Relaxed surfaces of Be2SnSiP4 (Pmn21)

Miller indices refer to the conventional cell with roughly a = 7.4 Å, b = 6.4 Å, c = 6.1 Å. A slab's termination, or an adsorbate's site, needn't be the most stable one. Unless it was free, the lattice is the bulk crystal's, which may come from another functional.

A (010) slab (8 Be, 16 P, 4 Si and 4 Sn atoms), relaxed in r2SCAN+rVV10:
32
Lattice="6.1195 0 0 0 7.4232 0 0 0 25.1845" pbc="T T F"
P 3.933 1.721 7.068
P 3.933 5.703 7.068
Be 5.926 1.821 7.703
Be 5.926 5.602 7.703
P 0.854 0 8.055
Si 3.148 0 8.253
P 0.596 3.712 8.335
Sn 3.134 3.712 8.325
P 3.611 0 10.479
Sn 6.113 0 10.454
Si 0.009 3.712 10.538
P 3.876 3.712 10.726
Be 3.092 1.848 11.519
Be 3.092 5.576 11.519
P 0.905 1.991 11.663
P 0.905 5.432 11.663
P 3.965 1.72 13.522
P 3.965 5.703 13.522
Be 0.033 1.864 13.665
Be 0.033 5.559 13.665
P 0.816 0 14.458
Si 3.069 0 14.646
P 0.552 3.712 14.705
Sn 3.053 3.712 14.73
P 3.656 0 16.849
Sn 0.074 0 16.859
Si 0.089 3.712 16.932
P 3.913 3.712 17.129
Be 2.866 1.891 17.481
Be 2.866 5.532 17.481
P 0.874 1.991 18.117
P 0.874 5.432 18.117

A (010) slab with CO added as an adsorbate (8 Be, 1 C, 1 O, 16 P, 4 Si and 4 Sn atoms), relaxed in r2SCAN+rVV10 with the first 16 atoms held:
34
Lattice="6.1195 0 0 0 7.4232 0 0 0 25.1845" pbc="T T F"
P 3.933 1.721 5.818
P 3.933 5.703 5.818
Be 5.926 1.821 6.453
Be 5.926 5.602 6.453
P 0.854 0 6.805
Si 3.148 0 7.003
P 0.596 3.712 7.085
Sn 3.134 3.712 7.075
P 3.611 0 9.229
Sn 6.113 0 9.204
Si 0.009 3.712 9.288
P 3.876 3.712 9.476
Be 3.092 1.848 10.269
Be 3.092 5.576 10.269
P 0.905 1.991 10.413
P 0.905 5.432 10.413
P 3.962 1.724 12.276
P 3.966 5.706 12.265
Be 0.031 1.864 12.417
Be 0.032 5.56 12.414
P 0.818 7.421 13.207
Si 3.071 7.421 13.394
P 0.554 3.715 13.46
Sn 3.054 3.723 13.482
Sn 0.073 0.001 15.603
P 3.655 0.007 15.586
Si 0.084 3.714 15.684
P 3.907 3.716 15.863
Be 2.877 1.897 16.213
Be 2.962 5.572 16.525
P 0.885 1.992 16.86
P 0.8 5.434 16.912
C 3.508 5.733 18.19
O 3.747 5.816 19.289
